Relaxed structures from a DFT study of the reaction Si-H + NH3 → Si-NH2 + H2 of one molecule with one Si-H bond in hydrogenated amorphous silicon carbonitride (SiCN:H) with 21% H (modelled as Si46N32C26H28)

They can include metastable forms, forms that only their symmetry keeps from distorting, and reference structures, such as a clean host or a free molecule. Many lattices were held, and may come from another functional. Learned potentials proposed many of the starting structures, and made any amorphous part.

A cell of the film with the gas or its products, at a minimum along the reaction's path (26 C, 31 H, 33 N and 46 Si atoms), relaxed in r2SCAN+rVV10:
136
Lattice="11.2932 -0.0652 0.0186 -0.0687 11.1147 0.2766 0.0202 0.2723 11.0325" pbc="T T T"
N 8.825 1.551 0.172
C 5.466 1.443 0.392
N 8.264 5.845 0.405
Si 1.472 2.751 0.482
N 2.671 10.978 0.532
Si 6.929 9.162 0.581
C 5.241 9.831 0.688
Si 9.896 2.84 0.784
C 4.556 4.496 0.82
Si 2.932 5.457 0.889
N 11.079 10.859 0.885
H 10.842 7.284 0.981
Si 4.326 8.245 1.136
N 11.219 6.362 1.187
H 9.18 8.929 1.24
C 8.526 9.819 1.276
C 5.996 7.343 1.376
N 0.105 2.321 1.495
Si 4.575 2.741 1.487
C 2.825 2.248 1.578
Si 5.739 0.125 1.732
Si 2.81 0.45 1.924
Si 5.635 5.412 1.911
H 10.582 4.28 2.081
Si 8.372 5.369 2.091
Si 0.023 0.668 2.153
C 9.578 3.929 2.255
N 6.986 4.401 2.278
H 2.494 2.739 2.502
N 7.098 0.413 2.568
N 3.552 8.341 2.71
C 2.274 5.755 2.81
Si 0.41 6.198 2.79
N 1.454 0.115 2.924
Si 8.433 10.69 2.995
N 8.037 6.842 3.071
C 4.23 11.118 3.127
C 9.932 0.733 3.329
C 5.077 2.76 3.32
H 11.265 4.853 3.334
Si 6.332 7.375 3.262
C 5.039 6.013 3.492
Si 9.803 2.619 3.622
Si 6.858 3.27 3.594
Si 3.477 6.891 3.659
H 1.815 3.182 3.935
Si 4.174 9.469 3.852
C 10.757 7.258 4.016
H 11.238 8.245 4.104
N 5.845 8.82 4.155
Si 4.665 1.157 4.263
N 8.223 2.575 4.264
Si 4.855 4.366 4.334
Si 2.211 4.552 4.295
Si 8.905 7.635 4.33
C 8.614 9.544 4.526
N 6.379 4.222 4.925
Si 1.808 11.045 4.904
H 6.923 1.058 5.094
N 2.868 9.643 5.081
C 6.086 0.388 5.282
C 3.07 1.213 5.303
N 10.519 3.02 5.322
N 1.088 5.178 5.346
Si 9.721 10.959 5.308
N 3.583 4.461 5.441
Si 6.821 9.748 5.433
H 2.685 2.218 5.46
N 3.419 7.146 5.473
Si 0.011 6.517 5.562
N 8.014 6.789 5.653
Si 8.86 2.629 5.861
C 0.224 11.014 5.948
H 0.285 0.955 6.003
Si 7.105 5.259 5.956
H 3.304 0.833 6.313
Si 2.501 8.418 6.256
H 5.846 0.517 6.353
N 8.946 0.896 6.363
Si 0.267 4.077 6.376
H 8.014 7.364 6.504
C 0.792 7.843 6.543
N 8.169 4.044 6.573
Si 3.875 5.83 6.554
H 5.297 8.085 6.633
H 4.562 9.568 6.554
N 5.449 9.093 6.719
H 7.63 9.582 6.731
H 0.021 8.587 6.766
H 0.376 10.455 6.878
N 5.699 5.779 6.987
C 10.666 5.478 7.078
Si 9.239 4.612 7.732
H 5.765 9.297 7.667
Si 0.772 6.525 7.845
N 1.182 3.59 7.933
H 7 7.752 8.003
Si 8.874 1.059 8.098
C 2.663 6.022 8.079
C 2.85 8.926 8.116
C 9.678 2.757 8.328
H 4.548 3.363 8.348
Si 6.649 6.367 8.313
H 2.115 9.733 8.267
H 3.803 9.383 8.399
H 6.475 1.058 8.492
N 8.223 5.634 8.674
N 7.339 1.211 9.009
Si 2.504 4.419 8.959
H 4.292 0.391 9.124
Si 0.003 3.085 9.123
H 9.076 2.859 9.233
N 4.178 3.814 9.188
H 10.433 10.582 9.165
Si 2.484 7.514 9.351
C 0.609 7.15 9.542
N 9.594 11.064 9.48
H 8.134 8.818 9.599
H 1.036 10.642 9.61
H 11.222 7.94 9.662
N 5.904 6.203 9.831
N 1.071 2.076 10.089
Si 5.415 4.551 10.219
Si 8.443 4.909 10.22
N 7.363 8.564 10.206
N 7.031 3.798 10.319
C 10.295 4.316 10.395
Si 1.208 0.4 10.52
Si 7.167 2.089 10.541
H 4.314 7.009 10.507
Si 4.398 0.358 10.611
Si 0.225 5.772 10.748
C 1.786 4.735 10.806
Si 6.96 7.076 10.919
C 3.391 7.386 10.998
Si 9.488 11.315 11.23

A cell of the film with the gas or its products, at a minimum along the reaction's path (26 C, 31 H, 33 N and 46 Si atoms), relaxed in r2SCAN+rVV10:
136
Lattice="11.2932 -0.0652 0.0186 -0.0687 11.1147 0.2766 0.0202 0.2723 11.0325" pbc="T T T"
N 8.811 1.574 0.189
Si 1.454 2.76 0.428
N 8.227 5.821 0.374
C 5.538 1.407 0.461
N 2.648 10.988 0.515
Si 6.91 9.12 0.588
C 5.217 9.817 0.673
Si 9.885 2.872 0.757
C 4.54 4.484 0.765
Si 2.91 5.446 0.84
N 11.059 10.881 0.839
H 10.82 7.292 0.94
N 11.191 6.366 1.142
Si 4.277 8.235 1.104
H 9.191 8.966 1.149
C 8.523 9.841 1.208
C 5.964 7.344 1.337
N 0.092 2.348 1.455
C 2.811 2.257 1.522
Si 4.571 2.735 1.457
Si 5.708 0.049 1.776
Si 2.764 0.466 1.893
Si 5.605 5.395 1.869
Si 11.291 0.634 2.121
H 10.549 4.291 2.086
Si 8.338 5.368 2.058
C 9.542 3.937 2.232
N 6.955 4.397 2.264
H 2.487 2.776 2.435
Si 0.382 6.191 2.744
N 3.451 8.331 2.652
C 2.242 5.734 2.754
N 1.406 0.134 2.889
Si 8.517 10.624 2.943
N 8.006 6.857 3.014
C 4.161 11.122 3.106
N 6.921 11.088 3.116
Si 6.28 7.351 3.226
C 9.898 0.752 3.28
C 5.033 2.769 3.281
H 11.248 4.845 3.289
C 4.994 6.002 3.438
Si 9.744 2.631 3.594
Si 6.808 3.286 3.592
Si 3.427 6.88 3.603
Si 4.057 9.455 3.811
H 1.77 3.183 3.872
C 10.718 7.239 3.979
N 5.713 8.795 4.042
H 11.176 8.237 4.053
Si 4.539 1.207 4.229
N 8.158 2.539 4.227
Si 2.171 4.547 4.247
Si 4.804 4.367 4.297
Si 8.866 7.606 4.31
C 8.657 9.525 4.49
Si 6.751 9.996 4.845
N 6.314 4.21 4.919
Si 1.736 11.045 4.87
N 2.788 9.65 5.036
C 5.849 0.382 5.275
C 2.946 1.252 5.255
N 10.464 3.016 5.281
N 1.044 5.171 5.293
Si 9.684 10.975 5.289
H 2.512 2.236 5.397
N 3.535 4.463 5.397
N 3.382 7.14 5.396
H 6.649 1.094 5.492
Si 0 6.53 5.525
N 7.906 6.803 5.61
Si 8.805 2.629 5.831
Si 7.041 5.273 5.926
C 0.169 11.016 5.926
H 0.245 0.947 6.007
H 5.401 0.167 6.244
H 7.526 7.557 6.199
Si 2.509 8.413 6.206
H 6.851 9.268 6.201
H 3.21 0.899 6.266
N 8.883 0.888 6.331
Si 0.223 4.082 6.333
N 8.152 4.083 6.499
Si 3.859 5.849 6.501
C 0.789 7.854 6.502
H 0.012 8.592 6.719
H 0.324 10.428 6.837
C 10.645 5.5 7.036
N 5.655 5.772 6.958
H 6.353 9.804 7.557
Si 9.203 4.663 7.67
Si 0.758 6.54 7.802
N 1.145 3.587 7.882
C 2.641 6.011 8.024
H 6.884 7.814 7.951
C 3.078 8.787 8.01
Si 8.841 1.097 8.073
H 4.171 8.665 8.053
H 4.931 10.375 8.132
C 9.643 2.794 8.27
H 4.526 3.309 8.328
Si 6.606 6.411 8.256
H 2.873 9.841 8.251
N 5.89 10.184 8.393
N 8.186 5.666 8.631
H 6.675 0.503 8.702
Si 2.481 4.41 8.9
N 7.341 1.27 8.98
Si 11.262 3.033 9.098
N 4.151 3.792 9.15
H 5.896 9.451 9.098
H 10.44 10.621 9.114
H 4.221 0.568 9.176
H 9.021 2.906 9.161
Si 2.497 7.503 9.294
N 9.591 11.09 9.427
C 0.61 7.175 9.496
H 11.228 7.968 9.619
H 8.15 8.786 9.606
H 1.059 10.632 9.567
N 5.873 6.207 9.782
N 1.042 2.081 10.04
Si 5.392 4.552 10.158
Si 8.413 4.913 10.167
N 7.39 8.531 10.225
N 7.006 3.803 10.275
C 10.271 4.331 10.352
Si 1.198 0.406 10.474
Si 7.167 2.099 10.496
H 4.302 7 10.474
Si 4.39 0.381 10.63
C 1.764 4.739 10.749
Si 0.211 5.788 10.697
Si 9.545 0.237 10.893
Si 6.927 7.048 10.889
C 3.373 7.373 10.955

A cell of the film with the gas or its products, at a minimum along the reaction's path (26 C, 31 H, 33 N and 46 Si atoms), relaxed in r2SCAN+rVV10:
136
Lattice="11.2932 -0.0652 0.0186 -0.0687 11.1147 0.2766 0.0202 0.2723 11.0325" pbc="T T T"
N 8.751 1.575 0.186
N 8.175 5.873 0.391
C 5.47 1.434 0.47
Si 1.402 2.779 0.459
N 2.61 11.006 0.511
Si 6.847 9.167 0.575
C 5.169 9.848 0.728
Si 9.828 2.886 0.765
C 4.479 4.503 0.803
Si 2.859 5.473 0.871
N 11.012 10.888 0.851
H 10.817 7.337 0.953
Si 4.235 8.263 1.134
N 11.145 6.398 1.167
H 9.111 8.967 1.187
C 8.457 9.855 1.236
C 5.916 7.368 1.355
N 0.03 2.356 1.472
Si 4.508 2.758 1.486
C 2.752 2.268 1.552
Si 5.657 0.088 1.809
Si 2.716 0.473 1.903
Si 5.556 5.431 1.884
Si 11.237 0.635 2.138
H 10.5 4.318 2.082
Si 8.281 5.405 2.08
C 9.494 3.965 2.239
N 6.906 4.421 2.257
H 2.425 2.771 2.473
N 3.422 8.366 2.687
C 2.193 5.77 2.785
Si 0.334 6.227 2.773
N 1.355 0.127 2.894
N 6.941 0.076 2.858
Si 8.435 10.648 2.974
N 7.927 6.88 3.084
C 4.108 11.158 3.134
Si 6.22 7.41 3.236
C 9.849 0.761 3.298
C 4.985 2.805 3.306
H 11.181 4.886 3.316
C 4.95 6.044 3.454
Si 9.709 2.648 3.598
Si 6.769 3.306 3.585
Si 3.385 6.913 3.632
Si 4.028 9.494 3.847
H 1.724 3.222 3.879
C 10.688 7.284 4.013
H 11.153 8.28 4.081
N 5.686 8.846 4.099
N 8.12 2.568 4.228
Si 4.461 1.254 4.254
Si 4.781 4.413 4.312
Si 2.138 4.576 4.269
Si 8.829 7.622 4.351
C 8.582 9.544 4.521
N 6.31 4.27 4.894
Si 1.68 11.051 4.883
Si 6.697 10.039 4.988
N 2.753 9.673 5.066
C 5.748 0.442 5.326
C 2.855 1.288 5.258
N 10.42 3.044 5.293
N 1.01 5.19 5.323
Si 9.629 10.979 5.304
H 2.387 2.258 5.377
N 3.509 4.482 5.412
N 3.365 7.16 5.43
H 6.539 1.154 5.579
Si -0.026 6.553 5.556
N 8.069 6.696 5.684
Si 8.762 2.629 5.825
C 0.113 11.016 5.939
H 0.191 0.947 6.02
Si 7.044 5.243 5.968
Si 2.508 8.438 6.247
H 5.278 0.18 6.287
N 8.845 0.916 6.337
H 3.117 0.961 6.277
Si 0.183 4.098 6.352
Si 3.831 5.858 6.521
C 0.788 7.863 6.541
N 8.079 4.008 6.592
H 8.474 6.959 6.589
H 7.185 8.488 6.641
N 6.895 9.458 6.637
H 0.022 8.61 6.755
H 0.267 10.429 6.851
N 5.626 5.74 6.974
C 10.597 5.504 7.074
H 6.089 9.539 7.251
Si 9.168 4.604 7.731
H 9.101 8.779 7.743
Si 0.735 6.544 7.833
N 1.111 3.601 7.904
Si 8.788 1.076 8.079
C 2.619 6.024 8.054
H 6.787 7.776 8.08
H 9.501 8.225 8.056
C 3.077 8.852 8.051
H 4.177 8.873 8.148
C 9.611 2.76 8.333
H 4.482 3.357 8.34
Si 6.529 6.376 8.295
H 2.747 9.878 8.273
H 6.409 0.969 8.525
N 8.133 5.656 8.642
Si 2.443 4.425 8.933
N 7.267 1.229 9.007
Si 11.234 3.038 9.12
H 10.348 10.583 9.135
H 4.293 0.448 9.156
N 4.106 3.793 9.187
H 9.029 2.856 9.251
Si 2.486 7.531 9.313
C 0.591 7.198 9.522
H 7.937 8.868 9.498
N 9.528 11.094 9.456
H 11.212 7.994 9.64
H 1.002 10.658 9.572
N 5.814 6.195 9.825
N 1.009 2.1 10.069
Si 5.339 4.552 10.207
Si 8.362 4.943 10.197
N 7.267 8.583 10.201
N 6.96 3.813 10.305
C 10.225 4.358 10.37
Si 1.151 0.421 10.486
Si 7.108 2.11 10.532
H 4.265 7.019 10.517
Si 4.359 0.377 10.64
Si 0.169 5.815 10.724
C 1.716 4.758 10.78
Si 9.494 0.232 10.918
Si 6.865 7.094 10.892
C 3.333 7.396 10.987

A cell of the film after the reaction, with the volatile product taken out (26 C, 29 H, 33 N and 46 Si atoms), relaxed in r2SCAN+rVV10:
134
Lattice="11.2932 -0.0652 0.0186 -0.0687 11.1147 0.2766 0.0202 0.2723 11.0325" pbc="T T T"
N 8.743 1.569 0.159
C 5.402 1.451 0.391
N 8.174 5.866 0.391
Si 1.389 2.772 0.456
N 2.591 10.991 0.494
Si 6.847 9.168 0.57
C 5.162 9.847 0.683
Si 9.816 2.871 0.755
C 4.465 4.503 0.808
N 10.998 10.878 0.842
Si 2.848 5.475 0.87
H 10.8 7.343 0.944
Si 4.239 8.264 1.12
N 11.132 6.406 1.165
H 9.105 8.954 1.222
C 8.448 9.841 1.259
C 5.913 7.366 1.356
N 0.018 2.341 1.464
Si 4.486 2.752 1.467
C 2.735 2.257 1.552
Si 5.644 0.127 1.731
Si 2.711 0.457 1.886
Si 5.552 5.42 1.887
Si 11.228 0.62 2.132
H 10.505 4.309 2.064
Si 8.282 5.393 2.078
C 9.5 3.957 2.232
N 6.905 4.413 2.256
H 2.406 2.746 2.478
N 6.975 0.337 2.645
N 3.457 8.36 2.689
C 2.179 5.78 2.784
Si 0.318 6.249 2.774
N 1.353 0.113 2.883
Si 8.369 10.712 2.97
N 7.927 6.872 3.079
C 4.119 11.14 3.098
Si 6.224 7.397 3.236
C 9.849 0.754 3.302
C 4.984 2.787 3.29
H 11.142 4.922 3.33
C 4.951 6.031 3.46
Si 9.718 2.645 3.595
Si 6.769 3.277 3.57
Si 3.388 6.908 3.633
Si 4.052 9.495 3.843
H 1.703 3.227 3.884
C 10.677 7.317 4.018
H 11.143 8.311 4.097
N 5.718 8.842 4.138
Si 4.501 1.213 4.219
N 8.134 2.58 4.231
Si 4.774 4.389 4.307
Si 2.124 4.583 4.266
Si 8.815 7.629 4.344
C 8.516 9.573 4.54
N 6.302 4.238 4.891
Si 1.694 11.048 4.869
N 2.767 9.668 5.057
C 2.901 1.267 5.239
Si 6.719 9.898 5.175
C 5.802 0.377 5.285
N 10.43 3.05 5.292
N 1.004 5.208 5.323
Si 9.626 10.995 5.301
H 2.463 2.252 5.358
N 3.497 4.478 5.404
N 3.362 7.158 5.43
H 6.6 1.088 5.518
Si 11.254 6.502 5.576
N 8.05 6.7 5.673
Si 8.773 2.64 5.824
C 0.121 11.021 5.925
H 0.196 0.962 5.982
Si 7.031 5.231 5.956
Si 2.505 8.439 6.243
H 5.327 0.169 6.26
H 3.152 0.932 6.259
N 8.855 0.925 6.331
Si 0.182 4.108 6.35
Si 3.821 5.85 6.518
C 0.777 7.874 6.546
N 8.079 4.014 6.589
H 8.453 6.946 6.584
H 0.013 8.622 6.778
N 6.972 9.508 6.834
H 0.283 10.461 6.852
N 5.615 5.717 6.971
H 7.496 8.666 7.017
C 10.589 5.511 7.073
H 6.223 9.586 7.514
Si 9.164 4.606 7.732
Si 0.727 6.546 7.833
N 1.104 3.608 7.902
C 3.071 8.854 8.047
Si 8.784 1.07 8.073
C 2.61 6.027 8.052
H 6.739 7.748 8.085
H 4.171 8.873 8.145
C 9.607 2.756 8.327
H 4.47 3.358 8.342
Si 6.511 6.35 8.297
H 2.742 9.881 8.268
H 6.399 0.975 8.502
N 8.124 5.654 8.642
Si 2.433 4.43 8.934
N 7.257 1.229 8.987
H 4.239 0.413 9.108
Si 11.227 3.039 9.115
H 10.352 10.595 9.139
H 9.024 2.852 9.245
N 4.094 3.801 9.184
Si 2.477 7.534 9.311
C 0.58 7.198 9.52
H 8.009 8.846 9.549
N 9.506 11.069 9.45
H 11.194 7.991 9.626
H 0.979 10.661 9.556
N 5.807 6.187 9.833
N 0.999 2.097 10.062
Si 5.327 4.544 10.214
Si 8.355 4.937 10.196
N 7.282 8.574 10.2
N 6.952 3.811 10.304
C 10.217 4.355 10.365
Si 1.133 0.416 10.476
Si 7.088 2.105 10.515
H 4.255 7.013 10.514
Si 4.328 0.37 10.594
Si 0.158 5.816 10.725
C 1.704 4.757 10.783
Si 9.476 0.218 10.92
Si 6.866 7.088 10.894
C 3.325 7.396 10.984

A cell of the film after the reaction, with the volatile product taken out (26 C, 29 H, 33 N and 46 Si atoms), relaxed in r2SCAN+rVV10:
134
Lattice="11.2932 -0.0652 0.0186 -0.0687 11.1147 0.2766 0.0202 0.2723 11.0325" pbc="T T T"
N 8.749 1.553 0.177
Si 1.395 2.76 0.444
N 8.165 5.831 0.386
C 5.476 1.402 0.475
N 2.608 10.988 0.497
Si 6.848 9.127 0.585
C 5.168 9.816 0.727
Si 9.825 2.864 0.761
C 4.478 4.48 0.802
N 11.01 10.872 0.838
Si 2.854 5.451 0.869
H 10.787 7.308 0.959
Si 4.232 8.232 1.137
N 11.128 6.372 1.17
H 9.116 8.95 1.183
C 8.459 9.837 1.225
C 5.912 7.339 1.363
C 2.747 2.246 1.538
N 0.029 2.337 1.461
Si 4.506 2.734 1.48
Si 5.65 0.052 1.808
Si 2.711 0.453 1.892
Si 5.552 5.404 1.893
Si 11.235 0.623 2.126
H 10.495 4.288 2.082
Si 8.283 5.379 2.072
C 9.488 3.937 2.237
N 6.903 4.404 2.285
H 2.419 2.753 2.457
N 3.41 8.339 2.684
C 2.185 5.75 2.781
Si 0.322 6.204 2.775
N 1.349 0.109 2.884
N 7.961 6.87 3.03
Si 8.448 10.623 2.962
C 4.1 11.132 3.127
N 6.862 11.114 3.151
C 9.842 0.752 3.285
C 4.973 2.777 3.299
H 11.178 4.857 3.31
Si 6.235 7.364 3.257
C 4.946 6.011 3.466
Si 9.692 2.633 3.602
Si 6.752 3.29 3.61
Si 3.379 6.888 3.635
Si 4.013 9.466 3.84
H 1.702 3.205 3.875
C 10.668 7.254 4.018
H 11.117 8.257 4.081
N 5.668 8.811 4.095
Si 4.451 1.231 4.248
N 8.107 2.542 4.237
Si 4.752 4.375 4.319
Si 2.116 4.56 4.266
Si 8.807 7.596 4.351
C 8.593 9.53 4.511
N 6.26 4.203 4.944
Si 6.692 10.028 4.903
Si 1.674 11.037 4.873
N 2.742 9.658 5.061
C 5.733 0.4 5.313
C 2.849 1.271 5.252
N 10.414 3.022 5.295
N 0.992 5.183 5.317
Si 9.632 10.971 5.285
H 2.385 2.244 5.372
N 3.479 4.468 5.415
N 3.344 7.147 5.429
H 6.524 1.105 5.59
Si 11.256 6.486 5.579
N 7.848 6.797 5.641
Si 8.755 2.637 5.837
Si 6.993 5.28 5.941
C 0.108 11.014 5.929
H 0.188 0.947 6.003
H 7.415 7.622 6.158
Si 2.492 8.429 6.247
H 3.109 0.94 6.27
N 8.826 0.892 6.34
Si 0.17 4.093 6.352
N 8.101 4.08 6.518
Si 3.812 5.847 6.525
C 0.768 7.867 6.547
N 6.848 9.251 6.527
H 5.192 11.223 6.54
H -0.012 8.602 6.766
H 0.262 10.429 6.841
N 5.594 5.75 6.981
C 10.596 5.512 7.065
H 5.98 9.264 7.062
H 7.542 9.708 7.12
Si 9.15 4.664 7.689
Si 0.719 6.544 7.836
N 1.092 3.595 7.9
Si 8.794 1.087 8.077
C 2.599 6.015 8.052
H 6.798 7.776 8.065
C 3.066 8.84 8.053
H 4.165 8.861 8.162
C 9.588 2.783 8.29
H 4.467 3.362 8.325
Si 6.535 6.381 8.289
H 2.736 9.866 8.275
H 6.406 1.013 8.493
N 8.122 5.64 8.654
Si 2.427 4.415 8.929
N 7.268 1.21 8.999
Si 11.208 3.037 9.112
H 10.392 10.641 9.123
H 4.306 0.423 9.152
H 8.967 2.903 9.18
N 4.091 3.781 9.181
Si 2.473 7.516 9.316
N 9.528 11.081 9.437
C 0.575 7.186 9.527
H 11.19 7.978 9.642
H 8.029 8.795 9.572
H 0.997 10.644 9.56
N 5.809 6.178 9.82
N 0.99 2.085 10.051
Si 5.329 4.539 10.199
Si 8.353 4.911 10.19
N 7.285 8.548 10.212
N 6.947 3.786 10.3
C 10.217 4.332 10.368
Si 1.149 0.409 10.473
Si 7.105 2.088 10.53
H 4.258 6.996 10.51
Si 4.363 0.348 10.636
Si 0.158 5.796 10.724
C 1.707 4.741 10.777
Si 9.493 0.214 10.906
Si 6.859 7.057 10.897
C 3.328 7.374 10.985

A cell of the film with the gas or its products, at a minimum along the reaction's path (26 C, 31 H, 33 N and 46 Si atoms), relaxed in r2SCAN+rVV10:
136
Lattice="11.2786 -0.0256 -0.1867 -0.0251 11.1966 0.0234 -0.1869 0.023 10.8884" pbc="T T T"
Si 4.68 0.827 0.24
N 6.555 1.044 0.176
Si 1.905 2.689 0.229
H 0.165 6.16 0.202
Si 3.664 5.768 0.283
Si 7.086 5.469 0.505
H 2.433 8.039 0.516
C 0.866 1.153 0.636
Si 0.463 4.753 0.583
C 3.47 7.713 0.703
H 1.56 0.345 0.935
Si 9.103 3.017 0.914
N 7.681 3.936 1.007
C 2.313 4.462 1.026
Si 6.978 8.362 1.042
N 7.682 9.976 1.002
H 5.197 4.191 1.091
C 5.274 5.297 1.144
N 10.448 4.075 1.391
N 7.806 6.859 1.436
H 10.555 10.397 1.392
Si 10.738 0.664 1.607
H 7.019 3.452 1.637
H 4.349 0.701 1.665
Si 7.509 0.264 1.848
C 8.974 1.422 1.941
N 5.782 8.556 2.259
H 2.6 1.356 2.364
Si 4.077 8.262 2.409
H 5.291 1.584 2.576
N 5.926 2.34 2.817
Si 2.637 3.995 2.802
Si 10.511 4.565 3.049
Si 5.214 5.549 3.015
C 2.722 2.143 3.1
Si 8.144 6.448 3.121
H 5.302 3.087 3.152
H 9.458 9.041 3.284
N 9.882 6.15 3.402
N 3.396 9.62 3.385
C -0.043 1.089 3.502
N 6.965 5.163 3.528
N 4.185 6.943 3.487
H 6.444 2.024 3.63
Si 9.573 1.837 3.697
H 3.599 1.919 3.701
C 1.008 4.232 3.749
N 4.086 4.423 3.706
C 6.767 10.815 3.669
Si 6.579 8.892 3.78
N 9.352 3.559 3.898
Si 1.163 2.331 4.056
C 10.051 9.055 4.21
Si 4.76 10.458 4.3
C 7.635 7.566 4.499
Si 10.76 10.795 4.52
Si 10.616 7.266 4.57
Si 7.849 4.116 4.663
H 7.256 2.809 4.853
Si 2.544 9.674 5.019
Si 4.325 7.472 5.134
C 5.402 8.962 5.137
C 9.405 0.765 5.208
H 5.603 3.055 5.166
N 0.927 6.911 5.174
Si 1.2 5.207 5.295
Si 7.697 0.071 5.363
H 5.808 1.151 5.445
H 10.547 3.847 5.443
Si 4.215 4.705 5.44
C 3.662 0.02 5.501
Si 8.824 8.474 5.587
N 5.189 6.083 5.72
C 0.963 10.463 5.675
N 1.339 2.178 5.759
H 4.159 2.485 5.871
C 4.977 3.207 6.048
Si 6.844 6.464 5.989
Si 2.046 0.684 6.094
N 6.577 1.119 6.115
C 11.12 4.487 6.131
N 2.722 5.071 6.132
C 2.971 8.214 6.134
N 9.82 7.137 6.191
C 7.906 4.989 6.377
C 7.925 9.802 6.528
Si 6.245 9.082 6.725
Si 9.714 5.458 6.846
Si 1.447 7.497 6.811
H 3.572 8.642 6.948
Si 9.782 1.064 7.03
Si 0.71 3.085 7.08
Si 5.921 2.236 7.285
Si 3.99 11.059 7.325
N 6.689 7.533 7.358
H 8.454 1.313 7.558
Si 0.634 10.3 7.555
N 5.091 9.83 7.703
N 10.763 2.24 7.772
N 10.274 10.766 7.805
C 2.185 0.231 7.926
Si 2.638 5.033 7.908
N 0.68 8.641 7.851
N 1.41 6.219 7.989
C 4.646 1.344 8.172
C 2.144 3.315 8.191
Si 8.696 10.066 8.211
Si 7.764 4.449 8.279
H -0.141 8.272 8.332
N 7.016 2.843 8.491
N 9.493 4.639 8.455
Si 2.972 1.769 8.738
H 5.34 9.933 8.673
H 4.383 6.39 8.948
H 1.172 6.593 8.903
H 5.155 0.844 8.995
Si 7.239 7.52 8.998
N 8.744 8.485 8.972
Si 10.223 3.201 9.114
H 1.603 3.6 9.102
H 3.504 8.526 9.092
N 7.645 11.115 9.23
H 4.553 4.66 9.339
C 3.834 5.494 9.275
H 6.014 5.733 9.257
C 7.085 5.722 9.503
Si 7.55 1.624 9.693
H 9.203 8.511 9.887
N 9.061 2.412 10.168
N 0.345 3.587 10.243
C 6.162 8.432 10.195
Si 4.308 8.739 10.312
Si 6.543 10.388 10.446
H 0.396 0.915 10.486
N 3.186 1.894 10.482
N 4.695 10.449 10.555

A cell of the film with the gas or its products, at a minimum along the reaction's path (26 C, 31 H, 33 N and 46 Si atoms), relaxed in r2SCAN+rVV10:
136
Lattice="11.2786 -0.0256 -0.1867 -0.0251 11.1966 0.0234 -0.1869 0.023 10.8884" pbc="T T T"
N 6.552 1.098 0.13
Si 1.861 2.704 0.155
Si 3.615 5.78 0.185
H 0.115 6.172 0.165
Si 4.691 0.912 0.267
Si 7.054 5.489 0.412
C 0.813 1.169 0.546
Si 0.421 4.76 0.521
H 2.371 8.043 0.452
C 3.41 7.721 0.631
H 1.512 0.359 0.821
Si 9.073 3.011 0.847
N 7.651 3.951 0.936
C 2.276 4.468 0.949
H 5.163 4.208 0.977
C 5.231 5.316 1.029
Si 6.926 8.373 0.955
N 7.632 9.983 0.957
N 10.42 4.056 1.327
N 7.8 6.896 1.303
H 10.533 10.392 1.316
Si 10.708 0.66 1.537
H 4.534 1.035 1.724
H 7.095 3.625 1.726
Si 7.475 0.266 1.813
C 8.946 1.411 1.869
N 5.734 8.516 2.187
H 2.538 1.331 2.283
Si 4.019 8.252 2.337
Si 2.625 3.964 2.716
Si 5.167 5.56 2.894
C 2.7 2.11 3.02
Si 10.468 4.543 2.985
Si 8.13 6.503 2.997
C 11.206 1.057 3.247
H 9.437 9.037 3.216
N 9.854 6.146 3.294
N 3.353 9.619 3.313
N 6.918 5.278 3.353
N 4.096 6.916 3.397
H 3.626 1.889 3.546
Si 9.524 1.824 3.619
H 5.794 3.015 3.637
N 4.114 4.364 3.593
C 6.706 10.817 3.61
C 0.983 4.2 3.67
Si 6.537 8.888 3.695
N 9.281 3.553 3.823
Si 1.148 2.309 3.995
N 6.722 2.75 3.973
C 10.04 9.037 4.135
Si 4.72 10.445 4.217
Si 7.676 4.105 4.421
C 7.619 7.591 4.402
Si 10.742 10.775 4.444
Si 10.585 7.242 4.477
H 6.598 2.042 4.694
Si 4.275 7.436 5.044
C 5.355 8.935 5.048
Si 2.517 9.655 4.959
C 9.38 0.723 5.132
N 0.89 6.878 5.088
Si 1.179 5.175 5.211
Si 7.675 0.032 5.302
H 10.547 3.797 5.332
Si 4.222 4.65 5.32
H 4.472 2.38 5.462
Si 8.805 8.461 5.508
C 3.622 11.186 5.486
N 5.162 6.054 5.605
C 0.942 10.448 5.612
H 5.668 0.811 5.669
N 1.319 2.152 5.702
Si 6.807 6.46 5.878
Si 2.03 0.665 6.043
H 8.96 2.84 6.026
C 11.088 4.443 6.04
N 2.711 5.051 6.024
N 6.557 1.058 6.123
N 9.773 7.096 6.094
C 2.934 8.181 6.059
C 4.728 3.16 6.197
C 7.814 4.958 6.213
H 8.392 2.698 6.481
C 7.895 9.771 6.463
Si 6.207 9.052 6.633
Si 9.645 5.409 6.704
Si 1.405 7.461 6.72
H 3.856 3.11 6.856
H 3.538 8.598 6.877
Si 9.769 1.014 6.974
Si 0.679 3.053 7.021
Si 5.876 2.192 7.25
N 6.644 7.506 7.266
Si 3.945 11.009 7.301
H 8.443 1.176 7.54
Si 0.606 10.259 7.49
N 5.064 9.785 7.636
N 10.746 2.198 7.727
N 10.254 10.718 7.747
Si 2.603 5.014 7.805
N 0.642 8.598 7.765
C 2.151 0.193 7.879
N 1.356 6.173 7.882
C 2.122 3.286 8.133
H 11.098 8.207 8.059
C 4.623 1.276 8.16
Si 7.695 4.454 8.168
Si 8.654 10.054 8.153
N 9.423 4.613 8.318
N 6.985 2.834 8.414
H 5.363 9.802 8.598
Si 2.941 1.722 8.715
H 4.321 6.415 8.846
H 1.098 6.529 8.799
Si 7.174 7.521 8.915
N 8.683 8.472 8.907
H 5.103 0.744 8.977
Si 10.18 3.206 9.029
H 1.583 3.603 9.036
H 3.412 8.678 9.074
H 4.517 4.69 9.249
C 3.784 5.51 9.173
H 5.959 5.726 9.181
N 7.608 11.112 9.186
C 7.033 5.72 9.413
Si 7.524 1.629 9.633
H 9.14 8.481 9.824
N 9.023 2.431 10.097
C 6.092 8.463 10.111
N 0.298 3.619 10.157
Si 4.243 8.806 10.29
H 0.322 0.943 10.399
Si 6.498 10.417 10.409
N 3.152 1.895 10.453
N 4.663 10.498 10.634
